Relaxed structures from a DFT study of these cases:
- bis(tert-butylimido)bis(dimethylamido)molybdenum adsorbed on a full inhibitor layer of bis(dimethylamino)dimethylsilane (bound by SiMe2(NMe2)2 → SiC4H12N* + C2H6N*; 1.1 per nm²) on bare TiN(100)
- the reaction Mo(NtBu)2(NMe2)2 → Mo(NtBu)2(NMe2)* + NMe2* (Mo(NtBu)2(NMe2)2 = bis(tert-butylimido)bis(dimethylamido)molybdenum) at a full inhibitor layer of bis(dimethylamino)dimethylsilane (bound by SiMe2(NMe2)2 → SiC4H12N* + C2H6N*; 1.1 per nm²) on bare TiN(100)
- the reaction [C4H12NSi]* + Mo(NtBu)2(NMe2)2 → NMe2* + [C4H12NSi]Mo(NtBu)2(NMe2)* (Mo(NtBu)2(NMe2)2 = bis(tert-butylimido)bis(dimethylamido)molybdenum) at a full inhibitor layer of bis(dimethylamino)dimethylsilane (bound by SiMe2(NMe2)2 → SiC4H12N* + C2H6N*; 1.1 per nm²) on bare TiN(100)
- bis(tert-butylimido)bis(dimethylamido)molybdenum adsorbed on a full inhibitor layer of bis(dimethylamino)dimethylsilane (bound by SiMe2(NMe2)2 → SiC4H12N* + C2H6N*; 1.1 per nm²), less one molecule per cell, on bare TiN(100)
- the reaction Mo(NtBu)2(NMe2)2 → Mo(NtBu)2(NMe2)* + NMe2* (Mo(NtBu)2(NMe2)2 = bis(tert-butylimido)bis(dimethylamido)molybdenum) at a full inhibitor layer of bis(dimethylamino)dimethylsilane (bound by SiMe2(NMe2)2 → SiC4H12N* + C2H6N*; 1.1 per nm²), less one molecule per cell, on bare TiN(100)

They can include metastable forms and reference structures, such as a clean host or a free molecule. Learned potentials proposed many of the starting structures, and made any amorphous part.

A slab (C24H66MoN88Si2Ti80), relaxed in r2SCAN+rVV10 with the first 80 atoms held:
261
Lattice="13.3585 0 0 0 13.3585 0 0 0 30" pbc="T T F"
N 0 0 6
N 6.679 0 6
Ti 4.676 0.668 6
Ti 11.355 0.668 6
N 2.672 1.336 6
N 9.351 1.336 6
Ti 0.668 2.004 6
Ti 7.347 2.004 6
N 5.343 2.672 6
N 12.023 2.672 6
Ti 3.34 3.34 6
Ti 10.019 3.34 6
N 1.336 4.008 6
N 8.015 4.008 6
Ti 6.011 4.676 6
Ti 12.691 4.676 6
N 4.008 5.343 6
N 10.687 5.343 6
Ti 2.004 6.011 6
Ti 8.683 6.011 6
N 0 6.679 6
N 6.679 6.679 6
Ti 4.676 7.347 6
Ti 11.355 7.347 6
N 2.672 8.015 6
N 9.351 8.015 6
Ti 0.668 8.683 6
Ti 7.347 8.683 6
N 5.343 9.351 6
N 12.023 9.351 6
Ti 3.34 10.019 6
Ti 10.019 10.019 6
N 1.336 10.687 6
N 8.015 10.687 6
Ti 6.011 11.355 6
Ti 12.691 11.355 6
N 4.008 12.023 6
N 10.687 12.023 6
Ti 2.004 12.691 6
Ti 8.683 12.691 6
Ti 0 0 8.112
Ti 6.679 0 8.112
N 4.676 0.668 8.112
N 11.355 0.668 8.112
Ti 2.672 1.336 8.112
Ti 9.351 1.336 8.112
N 0.668 2.004 8.112
N 7.347 2.004 8.112
Ti 5.343 2.672 8.112
Ti 12.023 2.672 8.112
N 3.34 3.34 8.112
N 10.019 3.34 8.112
Ti 1.336 4.008 8.112
Ti 8.015 4.008 8.112
N 6.011 4.676 8.112
N 12.691 4.676 8.112
Ti 4.008 5.343 8.112
Ti 10.687 5.343 8.112
N 2.004 6.011 8.112
N 8.683 6.011 8.112
Ti 0 6.679 8.112
Ti 6.679 6.679 8.112
N 4.676 7.347 8.112
N 11.355 7.347 8.112
Ti 2.672 8.015 8.112
Ti 9.351 8.015 8.112
N 0.668 8.683 8.112
N 7.347 8.683 8.112
Ti 5.343 9.351 8.112
Ti 12.023 9.351 8.112
N 3.34 10.019 8.112
N 10.019 10.019 8.112
Ti 1.336 10.687 8.112
Ti 8.015 10.687 8.112
N 6.011 11.355 8.112
N 12.691 11.355 8.112
Ti 4.008 12.023 8.112
Ti 10.687 12.023 8.112
N 2.004 12.691 8.112
N 8.683 12.691 8.112
Ti 4.693 0.664 10.235
Ti 11.391 0.657 10.211
N 2.677 1.332 10.241
N 9.36 1.337 10.235
Ti 0.662 1.977 10.217
Ti 7.328 1.993 10.229
N 5.341 2.669 10.231
N 12.024 2.672 10.236
Ti 3.347 3.326 10.223
Ti 10.023 3.355 10.228
N 1.332 4.002 10.238
N 8.014 4.008 10.232
Ti 6.006 4.669 10.223
Ti 12.672 4.693 10.236
N 10.688 5.343 10.237
N 4.008 5.351 10.235
Ti 2.002 6.016 10.224
Ti 8.712 6.018 10.233
N 0 6.68 10.233
N 6.681 6.679 10.238
Ti 11.353 7.33 10.216
Ti 4.679 7.375 10.201
N 2.671 8.02 10.231
N 9.343 8.018 10.236
Ti 0.658 8.678 10.223
Ti 7.316 8.697 10.226
N 12.024 9.356 10.236
Ti 3.376 10.014 10.223
Ti 10.024 10.006 10.221
N 1.344 10.684 10.233
N 8.018 10.687 10.235
Ti 6.008 11.35 10.227
Ti 12.701 11.383 10.199
N 4.002 12.027 10.242
N 10.681 12.024 10.235
Ti 1.977 12.705 10.223
Ti 8.663 12.699 10.223
N 6.678 13.354 10.236
N 0.002 0 10.256
N 5.344 9.355 10.256
Ti 2.58 1.365 12.228
Ti 9.366 1.363 12.217
Ti 12.052 2.655 12.223
Ti 5.365 2.773 12.24
Ti 1.345 4.016 12.22
Ti 8.014 4.01 12.216
Ti 3.98 5.353 12.221
Ti 0.099 6.66 12.233
Ti 6.667 6.658 12.224
Ti 2.682 8.038 12.224
Ti 9.267 8.054 12.227
Ti 12.047 9.433 12.213
Ti 1.326 10.686 12.215
Ti 8.017 10.685 12.222
Ti 3.979 11.937 12.227
Ti 10.662 12.031 12.22
Ti 10.645 5.228 12.312
N 4.669 7.328 12.324
N 12.678 11.335 12.332
N 6.011 11.363 12.344
Ti 6.805 13.337 12.301
N 11.352 0.666 12.351
N 0.667 2.011 12.381
N 7.348 2.013 12.364
N 3.335 3.338 12.379
N 10.021 3.318 12.403
N 6.007 4.69 12.398
N 12.701 4.68 12.372
N 2.013 6.02 12.401
N 8.679 6.02 12.376
N 0.664 8.691 12.38
N 7.347 8.68 12.39
N 3.331 10.024 12.359
N 10.021 10.019 12.383
N 2.012 12.689 12.357
N 8.708 12.691 12.389
Ti 5.356 9.337 12.519
Ti 13.351 13.322 12.527
N 4.666 0.671 12.655
N 11.362 7.37 12.685
Si 4.967 0.665 14.366
Si 11.302 7.116 14.39
N 5.193 9.197 14.522
N 13.29 13.101 14.525
N 6.636 0.066 14.636
H 5.484 3.17 14.61
H 3.098 9.082 14.622
H 1.265 11.48 14.636
N 10.731 5.434 14.661
H 7.531 1.976 14.828
H 12.648 4.555 14.81
H 0.445 6.751 14.758
H 9.088 8.254 14.848
H 11.943 1.295 14.938
H 2.145 4.225 14.913
H 8.685 5.937 14.888
H 6.074 11.386 14.855
H 3.815 11.852 14.922
H 8.633 0.6 15.016
H 7.237 9.304 14.963
H 7.809 11.725 15.023
C 4.888 2.385 15.1
H 3.857 2.739 15.135
H 11.292 3.466 15.127
H 9.072 4.225 15.112
H 3.94 7.59 15.132
C 3.989 8.701 15.136
H 12.945 11.08 15.086
C 0.365 11.871 15.13
H 2.745 13.248 15.123
C 7.623 0.972 15.236
C 12.977 7.312 15.214
H 13.274 8.364 15.201
H 10.458 9.298 15.204
C 6.799 12.097 15.245
H 11.287 13.04 15.247
C 12.212 0.299 15.299
C 11.667 4.486 15.274
C 9.422 5.249 15.297
C 10.105 8.265 15.258
C 6.324 8.838 15.336
C 3.772 12.898 15.258
H 1.383 2.067 15.377
H 6.504 7.741 15.355
C 2.069 4.53 15.973
H 5.248 2.351 16.132
H 1.112 5.051 16.094
H 2.873 5.241 16.174
H 5.722 5.387 16.2
H 3.905 9.014 16.191
H 0.629 12.004 16.193
H 7.514 1.012 16.328
H 12.921 6.984 16.258
H 10.013 7.986 16.313
H 6.703 12.15 16.339
H 3.987 12.885 16.331
H 12.472 0.379 16.367
C 1.267 2.313 16.445
H 11.762 4.653 16.357
H 9.486 5.387 16.385
H 6.187 9.146 16.387
H 0.215 2.596 16.593
N 2.166 3.377 16.84
H 1.46 1.409 17.026
H 6.732 4.142 16.956
C 6.377 5.172 17.047
H 7.234 5.846 17
H 5.49 0.463 17.624
H 4.56 7.124 17.68
N 4.445 4.555 18.364
C 5.628 5.368 18.37
C 5.204 6.836 18.512
H 6.077 7.491 18.513
C 5.766 0.769 18.634
H 6.22 1.761 18.58
Mo 3.131 3.411 18.552
H 3.535 12.5 18.556
H 6.506 0.062 19.019
N 3.587 1.774 19.027
H 2.141 6.063 19.313
H 6.833 3.924 19.449
H 4.656 6.981 19.445
C 4.529 0.806 19.535
C 6.526 4.967 19.545
H 7.421 5.592 19.575
C 3.853 12.788 19.559
H 4.54 12.028 19.939
N 1.962 4.08 19.985
C 1.696 5.497 20.132
H 0.615 5.694 20.135
H 2.971 12.813 20.201
H 5.987 5.082 20.487
H 1.557 2.241 20.893
H 5.415 2.193 20.942
C 4.936 1.212 20.957
C 1.347 3.299 21.036
H 0.258 3.44 21.045
H 2.105 5.883 21.077
H 5.633 0.485 21.381
H 4.057 1.268 21.601
H 1.724 3.601 22.025

A slab (C24H66MoN88Si2Ti80), relaxed in r2SCAN+rVV10 with the first 80 atoms held:
261
Lattice="13.3585 0 0 0 13.3585 0 0 0 30" pbc="T T F"
N 0 0 6
N 6.679 0 6
Ti 4.676 0.668 6
Ti 11.355 0.668 6
N 2.672 1.336 6
N 9.351 1.336 6
Ti 0.668 2.004 6
Ti 7.347 2.004 6
N 5.343 2.672 6
N 12.023 2.672 6
Ti 3.34 3.34 6
Ti 10.019 3.34 6
N 1.336 4.008 6
N 8.015 4.008 6
Ti 6.011 4.676 6
Ti 12.691 4.676 6
N 4.008 5.343 6
N 10.687 5.343 6
Ti 2.004 6.011 6
Ti 8.683 6.011 6
N 0 6.679 6
N 6.679 6.679 6
Ti 4.676 7.347 6
Ti 11.355 7.347 6
N 2.672 8.015 6
N 9.351 8.015 6
Ti 0.668 8.683 6
Ti 7.347 8.683 6
N 5.343 9.351 6
N 12.023 9.351 6
Ti 3.34 10.019 6
Ti 10.019 10.019 6
N 1.336 10.687 6
N 8.015 10.687 6
Ti 6.011 11.355 6
Ti 12.691 11.355 6
N 4.008 12.023 6
N 10.687 12.023 6
Ti 2.004 12.691 6
Ti 8.683 12.691 6
Ti 0 0 8.112
Ti 6.679 0 8.112
N 4.676 0.668 8.112
N 11.355 0.668 8.112
Ti 2.672 1.336 8.112
Ti 9.351 1.336 8.112
N 0.668 2.004 8.112
N 7.347 2.004 8.112
Ti 5.343 2.672 8.112
Ti 12.023 2.672 8.112
N 3.34 3.34 8.112
N 10.019 3.34 8.112
Ti 1.336 4.008 8.112
Ti 8.015 4.008 8.112
N 6.011 4.676 8.112
N 12.691 4.676 8.112
Ti 4.008 5.343 8.112
Ti 10.687 5.343 8.112
N 2.004 6.011 8.112
N 8.683 6.011 8.112
Ti 0 6.679 8.112
Ti 6.679 6.679 8.112
N 4.676 7.347 8.112
N 11.355 7.347 8.112
Ti 2.672 8.015 8.112
Ti 9.351 8.015 8.112
N 0.668 8.683 8.112
N 7.347 8.683 8.112
Ti 5.343 9.351 8.112
Ti 12.023 9.351 8.112
N 3.34 10.019 8.112
N 10.019 10.019 8.112
Ti 1.336 10.687 8.112
Ti 8.015 10.687 8.112
N 6.011 11.355 8.112
N 12.691 11.355 8.112
Ti 4.008 12.023 8.112
Ti 10.687 12.023 8.112
N 2.004 12.691 8.112
N 8.683 12.691 8.112
Ti 4.693 0.661 10.232
Ti 11.39 0.659 10.208
N 2.677 1.333 10.24
N 9.361 1.338 10.236
Ti 0.66 1.974 10.217
Ti 7.329 1.991 10.228
N 5.342 2.669 10.235
N 12.024 2.673 10.236
Ti 3.346 3.327 10.223
Ti 10.024 3.356 10.228
N 1.331 4.002 10.24
N 8.012 4.008 10.232
Ti 6.004 4.671 10.223
Ti 12.671 4.695 10.241
N 4.006 5.349 10.234
N 10.686 5.345 10.238
Ti 2.001 6.019 10.227
Ti 8.709 6.018 10.229
N -0.001 6.68 10.235
N 6.679 6.679 10.237
Ti 11.353 7.333 10.208
Ti 4.677 7.369 10.201
N 2.671 8.02 10.231
N 9.343 8.019 10.236
Ti 0.657 8.673 10.224
Ti 7.315 8.695 10.226
N 12.025 9.357 10.239
Ti 3.377 10.014 10.224
Ti 10.026 10.009 10.219
N 1.343 10.683 10.234
N 8.018 10.687 10.234
Ti 6.009 11.353 10.227
Ti 12.701 11.386 10.208
N 4.003 12.025 10.237
N 10.683 12.026 10.237
Ti 1.981 12.704 10.212
Ti 8.665 12.699 10.223
N 6.68 13.353 10.233
N 0.002 0 10.253
N 5.344 9.354 10.254
Ti 2.584 1.364 12.228
Ti 9.365 1.366 12.219
Ti 12.048 2.656 12.225
Ti 5.363 2.766 12.237
Ti 1.344 4.011 12.223
Ti 8.009 4.008 12.216
Ti 3.977 5.349 12.228
Ti 0.097 6.655 12.24
Ti 6.665 6.656 12.226
Ti 2.68 8.037 12.23
Ti 9.268 8.059 12.222
Ti 12.047 9.437 12.219
Ti 1.328 10.686 12.211
Ti 8.019 10.684 12.222
Ti 3.979 11.938 12.224
Ti 10.668 12.034 12.223
N 11.349 0.671 12.348
Ti 10.63 5.234 12.313
N 4.67 7.328 12.32
N 6.012 11.363 12.342
N 2.018 12.682 12.34
Ti 6.809 13.331 12.299
N 0.669 2.011 12.372
N 7.347 2.01 12.369
N 3.335 3.334 12.384
N 10.017 3.321 12.403
N 6.005 4.685 12.399
N 12.696 4.68 12.383
N 2.01 6.016 12.395
N 8.673 6.022 12.364
N 0.664 8.691 12.385
N 7.348 8.683 12.391
N 3.331 10.024 12.352
N 10.023 10.021 12.383
N 12.684 11.345 12.362
N 8.713 12.691 12.387
Ti 5.357 9.343 12.492
Ti 0.002 13.33 12.525
N 4.669 0.668 12.661
N 11.356 7.377 12.699
Si 4.959 0.558 14.37
Si 11.337 7.099 14.401
N 5.146 9.154 14.513
N 0.011 13.3 14.52
H 3.395 7.937 14.645
N 6.644 13.356 14.627
H 5.353 3.046 14.746
N 10.636 5.466 14.658
H 0.439 6.472 14.685
H 3.886 11.667 14.732
H 12.816 1.932 14.806
H 12.451 4.409 14.811
H 3.662 4.934 14.831
H 3.13 9.686 14.809
H 6.156 11.287 14.845
H 0.872 11.406 14.791
H 7.472 1.937 14.85
H 8.637 6.152 14.863
H 9.279 8.466 14.944
H 8.618 0.597 15.032
H 6.077 7.279 14.957
H 7.138 8.704 14.973
C 3.835 8.887 15.043
H 7.877 11.699 15.018
H 10.995 3.46 15.144
H 8.863 4.41 15.063
H 2.774 12.999 15.095
C 7.594 0.931 15.246
C 4.792 2.219 15.206
H 3.746 2.526 15.227
H 1.804 3.412 15.163
C 13.052 7.119 15.168
H 0.098 8.134 15.157
C 6.128 8.368 15.213
C 6.851 12.031 15.232
C 3.816 12.673 15.169
C 12.683 0.951 15.278
C 11.472 4.437 15.282
C 9.304 5.395 15.27
C 10.293 8.341 15.338
H 10.763 9.329 15.3
C 0.149 12.081 15.268
H 11.592 0.769 15.361
H 12.558 11.514 15.357
H 2.6 6.185 15.5
C 3.351 5.432 15.771
H 0.792 4.517 16.109
H 3.849 8.756 16.137
H 5.138 2.171 16.243
C 1.629 3.812 16.18
H 4.217 5.942 16.191
H 12.998 6.783 16.209
H 4.072 12.54 16.225
H 7.471 0.953 16.337
H 13.075 1.03 16.306
H 5.996 8.423 16.306
H 6.747 12.082 16.325
H 0.512 12.267 16.292
H 11.589 4.605 16.363
H 9.362 5.508 16.36
H 10.196 8.047 16.388
N 2.814 4.462 16.695
H 1.328 2.982 16.82
H 7.036 3.793 16.78
H 6.953 6.263 17.298
H 2.364 0.498 17.441
C 7.258 3.591 17.83
H 4.87 0.723 17.957
H 8.344 3.575 17.961
H 6.86 2.607 18.083
C 7.154 6.046 18.349
C 2.197 0.355 18.509
Mo 3.5 4.183 18.516
N 5.193 4.656 18.515
H 8.233 6.098 18.517
H 1.191 0.707 18.748
C 6.616 4.658 18.721
H 2.254 12.644 18.73
C 4.645 0.615 19.02
N 3.133 2.523 18.956
H 6.672 6.814 18.956
C 3.237 1.137 19.321
H 4.731 12.917 19.286
H 3.878 6.956 19.504
H 5.386 1.181 19.587
N 2.586 5.336 19.823
H 2.206 7.411 19.879
C 3.007 6.693 20.103
C 6.908 4.36 20.195
H 1.154 3.921 20.403
H 7.984 4.368 20.384
H 0.577 5.598 20.411
H 6.512 3.379 20.464
C 1.439 4.949 20.617
C 2.945 1.005 20.821
H 6.433 5.108 20.833
H 1.949 1.388 21.047
H 2.993 13.316 21.128
H 3.267 6.81 21.166
H 3.674 1.575 21.399
H 1.661 5.033 21.691

A slab (C24H66MoN88Si2Ti80), relaxed in r2SCAN+rVV10 with the first 80 atoms held:
261
Lattice="13.3585 0 0 0 13.3585 0 0 0 30" pbc="T T F"
N 0 0 6
N 6.679 0 6
Ti 4.676 0.668 6
Ti 11.355 0.668 6
N 2.672 1.336 6
N 9.351 1.336 6
Ti 0.668 2.004 6
Ti 7.347 2.004 6
N 5.343 2.672 6
N 12.023 2.672 6
Ti 3.34 3.34 6
Ti 10.019 3.34 6
N 1.336 4.008 6
N 8.015 4.008 6
Ti 6.011 4.676 6
Ti 12.691 4.676 6
N 4.008 5.343 6
N 10.687 5.343 6
Ti 2.004 6.011 6
Ti 8.683 6.011 6
N 0 6.679 6
N 6.679 6.679 6
Ti 4.676 7.347 6
Ti 11.355 7.347 6
N 2.672 8.015 6
N 9.351 8.015 6
Ti 0.668 8.683 6
Ti 7.347 8.683 6
N 5.343 9.351 6
N 12.023 9.351 6
Ti 3.34 10.019 6
Ti 10.019 10.019 6
N 1.336 10.687 6
N 8.015 10.687 6
Ti 6.011 11.355 6
Ti 12.691 11.355 6
N 4.008 12.023 6
N 10.687 12.023 6
Ti 2.004 12.691 6
Ti 8.683 12.691 6
Ti 0 0 8.112
Ti 6.679 0 8.112
N 4.676 0.668 8.112
N 11.355 0.668 8.112
Ti 2.672 1.336 8.112
Ti 9.351 1.336 8.112
N 0.668 2.004 8.112
N 7.347 2.004 8.112
Ti 5.343 2.672 8.112
Ti 12.023 2.672 8.112
N 3.34 3.34 8.112
N 10.019 3.34 8.112
Ti 1.336 4.008 8.112
Ti 8.015 4.008 8.112
N 6.011 4.676 8.112
N 12.691 4.676 8.112
Ti 4.008 5.343 8.112
Ti 10.687 5.343 8.112
N 2.004 6.011 8.112
N 8.683 6.011 8.112
Ti 0 6.679 8.112
Ti 6.679 6.679 8.112
N 4.676 7.347 8.112
N 11.355 7.347 8.112
Ti 2.672 8.015 8.112
Ti 9.351 8.015 8.112
N 0.668 8.683 8.112
N 7.347 8.683 8.112
Ti 5.343 9.351 8.112
Ti 12.023 9.351 8.112
N 3.34 10.019 8.112
N 10.019 10.019 8.112
Ti 1.336 10.687 8.112
Ti 8.015 10.687 8.112
N 6.011 11.355 8.112
N 12.691 11.355 8.112
Ti 4.008 12.023 8.112
Ti 10.687 12.023 8.112
N 2.004 12.691 8.112
N 8.683 12.691 8.112
Ti 4.688 0.655 10.242
Ti 11.384 0.651 10.201
N 2.677 1.337 10.242
N 9.359 1.339 10.232
Ti 0.661 1.968 10.215
Ti 7.329 1.993 10.222
N 5.339 2.67 10.233
N 12.026 2.673 10.23
Ti 3.353 3.361 10.211
Ti 10.028 3.354 10.222
N 1.33 4.002 10.238
N 8.005 4.01 10.231
Ti 5.971 4.686 10.216
Ti 12.672 4.704 10.233
N 10.687 5.343 10.231
Ti 2.031 6.007 10.222
Ti 8.712 6.013 10.224
N 0.013 6.678 10.231
N 6.682 6.679 10.233
Ti 4.667 7.341 10.216
Ti 11.358 7.331 10.239
N 2.671 8.02 10.238
N 9.341 8.019 10.239
Ti 0.655 8.673 10.231
Ti 7.306 8.699 10.217
N 12.026 9.357 10.239
Ti 3.388 10.013 10.231
Ti 10.03 10.009 10.22
N 1.344 10.679 10.244
N 8.017 10.687 10.234
Ti 6.004 11.358 10.235
Ti 12.699 11.385 10.213
N 4.001 12.024 10.239
N 10.68 12.023 10.233
Ti 1.981 12.694 10.222
Ti 8.66 12.7 10.225
N 6.677 13.356 10.236
N 0.002 -0.001 10.255
N 4.006 5.347 10.252
N 5.343 9.348 10.256
Ti 2.578 1.357 12.217
Ti 9.364 1.368 12.212
Ti 12.045 2.66 12.215
Ti 5.354 2.765 12.221
Ti 1.34 4.009 12.212
Ti 8.014 4.003 12.207
Ti 0.09 6.66 12.246
Ti 6.669 6.651 12.215
Ti 2.686 8.038 12.231
Ti 9.275 8.054 12.22
Ti 12.045 9.432 12.223
Ti 1.322 10.688 12.23
Ti 8.019 10.688 12.219
Ti 3.985 11.92 12.239
Ti 10.663 12.034 12.224
N 11.336 0.675 12.315
N 3.325 3.322 12.34
Ti 10.632 5.232 12.305
N 4.677 7.336 12.302
N 6.017 11.364 12.34
Ti 6.808 13.357 12.307
N 0.665 2.013 12.361
N 7.343 2.018 12.357
N 10.016 3.318 12.393
N 6.021 4.678 12.36
N 12.698 4.675 12.361
N 2.004 6.015 12.374
N 8.674 6.017 12.362
N 0.666 8.692 12.379
N 7.356 8.678 12.375
N 3.338 10.012 12.374
N 10.02 10.019 12.387
N 12.681 11.349 12.374
N 2.008 12.691 12.359
N 8.708 12.695 12.39
Ti 13.338 13.333 12.544
N 4.657 0.676 12.644
Ti 3.979 5.358 12.551
Ti 5.388 9.318 12.566
N 11.347 7.365 12.672
Si 4.88 0.49 14.359
Si 11.441 7.038 14.376
N 13.15 0.081 14.519
N 4.057 5.305 14.527
H 0.602 6.398 14.459
N 5.39 9.196 14.535
N 6.613 0.114 14.624
N 10.706 5.418 14.637
H 4.034 11.449 14.626
H 5.932 6.233 14.729
H 3.294 9.118 14.694
H 11.543 12.097 14.688
H 12.534 4.363 14.791
H 2.108 4.572 14.823
H 6.312 11.396 14.814
H 1.408 1.365 14.866
H 7.209 2.135 14.861
H 4.814 2.974 14.853
H 8.727 6.141 14.88
H 7.458 9.332 14.854
H 11.072 3.386 15.025
C 13.196 6.961 15.015
H 2.805 12.665 15.025
H 11.144 0.418 15.133
H 8.501 0.939 15.055
H 8.92 4.397 15.086
H 9.462 8.411 15.118
H 7.983 11.944 15.078
C 3.873 12.442 15.068
C 11.537 4.359 15.227
H 0.242 7.961 15.178
C 6.925 12.181 15.248
C 11.939 13.006 15.165
C 0.478 1.043 15.34
C 7.441 1.148 15.256
C 4.46 2.039 15.299
C 9.385 5.373 15.28
C 5.245 5.592 15.294
C 4.188 8.912 15.29
H 10.977 9.284 15.299
H 3.374 2.141 15.357
C 2.953 4.995 15.385
C 10.514 8.298 15.4
C 6.549 9.036 15.381
H 13.239 1.959 15.518
H 5.807 4.683 15.576
H 4.127 7.87 15.628
H 1.779 10.36 15.641
H 6.687 7.994 15.717
H 0.015 10.224 15.765
H 2.567 5.91 15.922
H 13.176 6.463 15.992
H 0.808 11.758 16.127
H 4.148 12.317 16.121
H 3.218 4.282 16.18
H 5.003 6.118 16.229
H 4.121 9.533 16.198
C 0.904 10.675 16.213
H 12.103 12.753 16.224
H 0.728 0.636 16.335
H 7.303 1.151 16.345
H 4.843 1.989 16.323
H 11.624 4.472 16.315
H 6.471 9.642 16.298
H 6.759 12.211 16.333
H 9.468 5.495 16.368
H 10.541 8.02 16.458
N 1.222 8.811 17.699
C 1.047 10.236 17.676
H 3.161 10.689 17.781
H 5.76 8.005 17.936
Mo 1.845 7.198 18.02
H 12.264 10.096 17.982
H 11.769 5.389 18.25
H 12.166 7.125 18.316
C 2.246 10.936 18.323
H 2.115 12.022 18.317
C 13.125 10.582 18.447
H 0.255 3.752 18.451
N 0.46 5.849 18.463
H 12.956 11.663 18.451
H 5.659 5.588 18.644
C 12.423 6.143 18.713
H 1.89 4.348 18.791
N 3.414 7.035 18.798
C 5.478 8.308 18.945
H 4.925 9.246 18.878
C 0.829 4.538 18.963
H 2.361 10.599 19.355
H 6.388 8.473 19.529
H 13.202 10.235 19.479
C 5.371 5.904 19.649
C 4.6 7.229 19.585
H 12.202 6.14 19.79
H 0.631 4.446 20.041
H 4.745 5.126 20.088
H 6.276 6.01 20.253
H 3.628 8.599 20.948
C 4.182 7.66 20.994
H 3.535 6.905 21.444
H 5.06 7.797 21.63
